Relaxed surfaces of SiAlSbO6 (P42nm)

Miller indices refer to the conventional cell with roughly a = 4.4 Å, c = 8.6 Å. A slab's termination, or an adsorbate's site, needn't be the most stable one. Unless it was free, the lattice is the bulk crystal's, which may come from another functional.

A (110) slab (8 Al, 48 O, 8 Sb and 8 Si atoms), relaxed in r2SCAN:
72
Lattice="6.2428 0 0 0 8.6167 0 0 0 26.2435" pbc="T T F"
O 0 2.968 7.14
O 0 8.548 7.097
O 0 5.627 7.203
Si 0 4.31 8.184
Al 0 7.12 8.168
Sb 0 1.402 8.258
O 1.905 4.221 8.27
O 4.338 4.221 8.27
O 1.961 7.319 8.324
O 4.282 7.319 8.324
O 2.02 1.33 8.377
O 4.222 1.33 8.377
Sb 3.121 5.73 8.525
Al 3.121 2.817 8.607
Si 3.121 0.017 8.673
O 0 5.671 9.518
O 0 2.968 9.559
O 0 8.587 9.712
O 3.121 8.558 10.344
O 3.121 2.962 10.409
O 3.121 5.682 10.449
Al 0 2.865 11.431
Si 0 8.615 11.449
O 1.313 4.255 11.538
O 4.93 4.255 11.538
Sb 0 5.731 11.466
O 1.218 7.283 11.545
O 5.025 7.283 11.545
O 1.154 1.375 11.551
O 5.089 1.375 11.551
Si 3.121 4.31 11.633
Sb 3.121 1.432 11.68
Al 3.121 7.159 11.661
O 3.121 2.999 12.832
O 3.121 5.664 12.757
O 3.121 8.555 12.915
O 0 8.555 13.328
O 0 2.999 13.412
O 0 5.664 13.486
Sb 0 1.432 14.563
Si 0 4.31 14.61
Al 0 7.159 14.583
O 1.967 1.375 14.693
O 4.276 1.375 14.693
O 1.809 4.255 14.706
O 4.434 4.255 14.706
O 1.903 7.283 14.698
O 4.34 7.283 14.698
Al 3.121 2.865 14.813
Sb 3.121 5.731 14.778
Si 3.121 8.615 14.794
O 0 2.962 15.834
O 0 5.682 15.794
O 0 8.558 15.899
O 3.121 8.587 16.531
O 3.121 2.968 16.685
O 3.121 5.671 16.726
Si 0 0.017 17.57
Al 0 2.817 17.636
Sb 0 5.73 17.718
O 1.101 1.33 17.867
O 5.142 1.33 17.867
O 1.161 7.319 17.919
O 5.082 7.319 17.919
Sb 3.121 1.402 17.985
O 1.217 4.221 17.974
O 5.026 4.221 17.974
Si 3.121 4.31 18.059
Al 3.121 7.12 18.075
O 3.121 5.627 19.04
O 3.121 2.968 19.104
O 3.121 8.548 19.147

A (100) slab (6 Al, 36 O, 6 Sb and 6 Si atoms), relaxed in r2SCAN:
54
Lattice="4.4143 0 0 0 8.6167 0 0 0 27.1538" pbc="T T F"
O 0.552 4.231 7.001
O 0.697 7.311 7.12
O 0.722 1.288 7.198
Al 0.15 2.776 8.023
Sb 0.041 5.731 8.043
Si 0.21 0.021 8.1
O 3.543 1.349 8.813
O 3.476 7.295 8.83
O 3.385 4.267 8.905
O 1.335 2.971 9.43
O 1.29 8.54 9.415
O 1.368 5.68 9.475
Si 2.222 4.312 10.248
Sb 2.259 1.427 10.272
Al 2.245 7.158 10.271
O 3.098 2.993 11.106
O 3.051 5.672 11.057
O 3.174 8.553 11.179
O 0.954 4.257 11.561
O 0.897 7.28 11.636
O 0.851 1.365 11.666
Al 0.033 2.86 12.47
Sb 0.028 5.728 12.473
Si 0.034 8.613 12.474
O 3.63 1.364 13.27
O 3.586 7.283 13.327
O 3.52 4.255 13.385
O 1.379 2.975 13.827
O 1.313 8.564 13.769
O 1.423 5.672 13.883
Sb 2.235 1.42 14.681
Si 2.241 4.305 14.679
Al 2.24 7.168 14.684
O 3.104 2.971 15.518
O 3.058 5.673 15.488
O 3.162 8.565 15.592
O 0.967 4.245 15.975
O 0.891 7.301 16.048
O 0.844 1.364 16.097
Si 0.014 0.004 16.906
Al 0.038 2.85 16.883
Sb 0.051 5.735 16.882
O 3.575 1.372 17.678
O 3.497 4.232 17.739
O 3.542 7.279 17.724
O 1.178 8.576 18.248
O 1.269 2.987 18.324
O 1.335 5.657 18.341
Sb 2.248 1.423 19.11
Si 2.417 4.33 19.054
Al 2.357 7.084 19.131
O 2.904 3.003 20.034
O 2.929 5.597 19.956
O 2.76 8.539 20.152

A (101) slab (6 Al, 36 O, 6 Sb and 6 Si atoms), relaxed in r2SCAN with the first 18 atoms held:
54
Lattice="4.4143 0 0 0 9.6816 0 0 0 25.0976" pbc="T T F"
O 0.919 0.175 11.069
O 1.288 5.016 11.069
O 3.016 1.656 11.289
Al 2.207 3.355 11.25
O 3.606 6.497 11.289
Al 0 8.196 11.25
O 0.854 2.843 12.508
O 1.353 7.684 12.508
Sb 0 1.069 12.559
Sb 2.207 5.909 12.559
O 3.126 4.178 12.705
O 3.495 9.019 12.705
O 1.399 0.381 13.778
O 0.809 5.222 13.778
Si 0 3.637 13.875
Si 2.207 8.478 13.875
O 3.56 2.064 14.029
O 3.062 6.905 14.029
O 0.635 2.029 7.078
O 1.572 6.87 7.078
O 3.103 3.942 7.232
O 3.519 8.783 7.232
Al 4.37 0.517 7.623
Al 2.251 5.358 7.623
Sb 4.315 3.12 8.467
Sb 2.306 7.961 8.467
O 0.917 4.814 8.654
O 1.291 9.655 8.654
O 3.338 1.414 8.814
O 3.283 6.254 8.814
Si 2.159 0.827 9.923
O 1.304 2.386 9.884
Si 0.048 5.668 9.923
O 0.903 7.227 9.884
O 3.554 4.088 10.095
O 3.067 8.929 10.095
Al 2.252 1.356 15.055
O 1.248 3.006 15.081
Al 4.37 6.197 15.055
O 0.959 7.847 15.081
O 3.541 4.496 15.294
O 3.08 9.337 15.294
O 1.007 0.801 16.318
O 1.2 5.642 16.318
O 3.138 2.21 16.613
Sb 2.123 3.903 16.596
O 3.483 7.05 16.613
Sb 0.084 8.744 16.596
Si 0.064 1.662 17.382
Si 2.143 6.502 17.382
O 0.881 2.954 17.879
O 1.326 7.795 17.879
O 3.938 0.272 18.091
O 2.683 5.113 18.091

A (201) slab (10 Al, 60 O, 10 Sb and 10 Si atoms), relaxed in r2SCAN with the first 37 atoms held:
90
Lattice="4.4143 0 0 0 17.7897 0 0 0 26.3715" pbc="T T F"
O 3.495 11.14 11.059
O 1.353 9.795 11.162
O 3.016 3.646 11.304
Si 0 15.592 11.25
O 0.919 2.154 11.416
Sb 2.207 8.075 11.603
O 3.56 14.092 11.748
O 1.399 12.395 11.875
Al 0 0.574 11.96
O 3.126 6.419 12.128
O 0.854 5.073 12.231
Si 2.207 10.871 12.319
O 3.606 16.715 12.373
O 1.288 15.222 12.485
Sb 0 3.354 12.672
O 3.062 9.371 12.817
O 0.809 7.674 12.944
Al 2.207 13.642 13.029
O 3.495 1.698 13.197
O 1.353 0.352 13.3
Si 0 6.15 13.389
O 3.016 11.993 13.442
O 0.919 10.501 13.554
Sb 2.207 16.422 13.741
O 3.56 4.649 13.886
O 1.399 2.952 14.013
Al 0 8.921 14.098
O 3.126 14.766 14.266
O 0.854 13.421 14.369
Si 2.207 1.429 14.458
O 3.606 7.272 14.511
O 1.288 5.78 14.623
Sb 0 11.701 14.81
O 3.062 17.718 14.955
O 0.809 16.021 15.082
Al 2.207 4.2 15.167
O 3.495 10.045 15.335
O 0.45 3.282 7.055
O 3.476 0.356 7.897
O 0.67 6.29 7.878
Al 4.318 1.825 7.979
O 1.576 16.153 8.158
Sb 0.035 4.563 8.403
O 0.709 8.728 8.615
O 3.311 2.983 8.933
O 1.291 1.514 9.046
O 3.099 13.341 9.007
Al 2.231 14.792 9.07
Si 0.166 7.317 9.184
O 0.721 11.526 9.174
Sb 2.267 17.529 9.279
O 3.432 5.821 9.531
O 1.305 4.085 9.798
Al 0.163 9.983 9.782
O 3.254 15.962 10.016
Si 2.175 2.522 10.2
O 3.53 8.36 10.202
O 0.885 14.514 10.178
O 1.248 6.83 10.414
Sb 4.336 12.767 10.362
O 3.067 1.061 10.628
O 0.882 17.148 10.816
Al 2.22 5.294 10.889
O 1.25 8.756 15.524
Si 4.387 14.473 15.47
O 3.051 2.539 15.672
O 0.937 1.054 15.79
Sb 2.121 7.062 15.944
O 3.509 13.005 16.027
Al 4.376 17.249 16.115
O 1.306 11.287 16.218
O 0.951 3.874 16.425
O 3.103 5.333 16.37
Si 2.39 9.823 16.584
O 3.533 15.624 16.632
O 1.128 14.085 16.835
Sb 0.047 2.248 17.096
O 2.891 8.309 17.191
Si 0.017 4.989 17.257
Al 2.323 12.412 17.304
O 0.875 6.318 17.412
O 3.459 0.561 17.475
O 1.183 16.887 17.456
O 2.885 10.81 17.8
Sb 2.215 15.217 17.977
Si 2.107 0.16 18.325
O 3.891 3.757 18.255
O 1.29 1.532 18.539
O 2.733 13.569 18.705
O 2.631 16.697 19.293
